Relaxed structures: Hf2GaN

In Hf2GaN, every N atom was replaced by C, O or P. Each began in the structure of Hf2GaN, and the atoms and the lattice relaxed within its symmetry.

Hf2GaN (P63/mmc), relaxed in AM05 (VASP):
{"group": "P6_3/mmc", "cell": {"a": 3.174, "c": 13.783}, "sites": [["Ga", "2c", "1/3", "2/3", 0.25], ["Hf", "4f", "1/3", "2/3", 0.5904], ["N", "2a", 0, 0, 0]]}

Hf2GaN (P63/mmc), relaxed in LAK (VASP):
{"group": "P6_3/mmc", "cell": {"a": 3.221, "c": 14.012}, "sites": [["Ga", "2c", "1/3", "2/3", 0.25], ["Hf", "4f", "1/3", "2/3", 0.5909], ["N", "2a", 0, 0, 0]]}

Hf2GaN (P63/mmc), relaxed in r2SCAN-L (VASP):
{"group": "P6_3/mmc", "cell": {"a": 3.204, "c": 13.834}, "sites": [["Ga", "2c", "1/3", "2/3", 0.25], ["Hf", "4f", "1/3", "2/3", 0.5914], ["N", "2a", 0, 0, 0]]}

Hf2GaC (P63/mmc), relaxed in AM05 (VASP):
{"group": "P6_3/mmc", "cell": {"a": 3.245, "c": 13.912}, "sites": [["C", "2a", 0, 0, 0], ["Ga", "2c", "1/3", "2/3", 0.25], ["Hf", "4f", "1/3", "2/3", 0.5888]]}

Hf2GaC (P63/mmc), relaxed in LAK (VASP):
{"group": "P6_3/mmc", "cell": {"a": 3.298, "c": 14.087}, "sites": [["C", "2a", 0, 0, 0], ["Ga", "2c", "1/3", "2/3", 0.25], ["Hf", "4f", "1/3", "2/3", 0.5886]]}

Hf2GaC (P63/mmc), relaxed in r2SCAN-L (VASP):
{"group": "P6_3/mmc", "cell": {"a": 3.279, "c": 13.905}, "sites": [["C", "2a", 0, 0, 0], ["Ga", "2c", "1/3", "2/3", 0.25], ["Hf", "4f", "1/3", "2/3", 0.5897]]}

Hf2GaO (P63/mmc), relaxed in PBEsol (our DFT code):
{"group": "P6_3/mmc", "cell": {"a": 3.068, "c": 14.674}, "sites": [["Ga", "2c", "1/3", "2/3", 0.25], ["Hf", "4f", "1/3", "2/3", 0.5982], ["O", "2a", 0, 0, 0]]}

Hf2GaO (P63/mmc), relaxed in AM05 (VASP):
{"group": "P6_3/mmc", "cell": {"a": 3.063, "c": 14.604}, "sites": [["Ga", "2c", "1/3", "2/3", 0.25], ["Hf", "4f", "1/3", "2/3", 0.5975], ["O", "2a", 0, 0, 0]]}

Hf2GaO (P63/mmc), relaxed in LAK (VASP):
{"group": "P6_3/mmc", "cell": {"a": 3.099, "c": 15.048}, "sites": [["Ga", "2c", "1/3", "2/3", 0.25], ["Hf", "4f", "1/3", "2/3", 0.5996], ["O", "2a", 0, 0, 0]]}

Hf2GaO (P63/mmc), relaxed in r2SCAN-L (VASP):
{"group": "P6_3/mmc", "cell": {"a": 3.075, "c": 14.866}, "sites": [["Ga", "2c", "1/3", "2/3", 0.25], ["Hf", "4f", "1/3", "2/3", 0.5993], ["O", "2a", 0, 0, 0]]}

Hf2GaO (P63/mmc), relaxed in HSE06 (our DFT code):
{"group": "P6_3/mmc", "cell": {"a": 3.085, "c": 14.847}, "sites": [["Ga", "2c", "1/3", "2/3", 0.25], ["Hf", "4f", "1/3", "2/3", 0.5988], ["O", "2a", 0, 0, 0]]}

Hf2GaP (P63/mmc), relaxed in PBEsol (our DFT code):
{"group": "P6_3/mmc", "cell": {"a": 3.51, "c": 13.916}, "sites": [["Ga", "2c", "1/3", "2/3", 0.25], ["Hf", "4f", "1/3", "2/3", 0.6066], ["P", "2a", 0, 0, 0]]}

Hf2GaP (P63/mmc), relaxed in AM05 (VASP):
{"group": "P6_3/mmc", "cell": {"a": 3.497, "c": 13.964}, "sites": [["Ga", "2c", "1/3", "2/3", 0.25], ["Hf", "4f", "1/3", "2/3", 0.6062], ["P", "2a", 0, 0, 0]]}

Hf2GaP (P63/mmc), relaxed in LAK (VASP):
{"group": "P6_3/mmc", "cell": {"a": 3.565, "c": 14.159}, "sites": [["Ga", "2c", "1/3", "2/3", 0.25], ["Hf", "4f", "1/3", "2/3", 0.606], ["P", "2a", 0, 0, 0]]}

Hf2GaP (P63/mmc), relaxed in r2SCAN-L (VASP):
{"group": "P6_3/mmc", "cell": {"a": 3.553, "c": 13.892}, "sites": [["Ga", "2c", "1/3", "2/3", 0.25], ["Hf", "4f", "1/3", "2/3", 0.6076], ["P", "2a", 0, 0, 0]]}

Hf2GaP (P63/mmc), relaxed in HSE06 (our DFT code):
{"group": "P6_3/mmc", "cell": {"a": 3.534, "c": 14.092}, "sites": [["Ga", "2c", "1/3", "2/3", 0.25], ["Hf", "4f", "1/3", "2/3", 0.6059], ["P", "2a", 0, 0, 0]]}
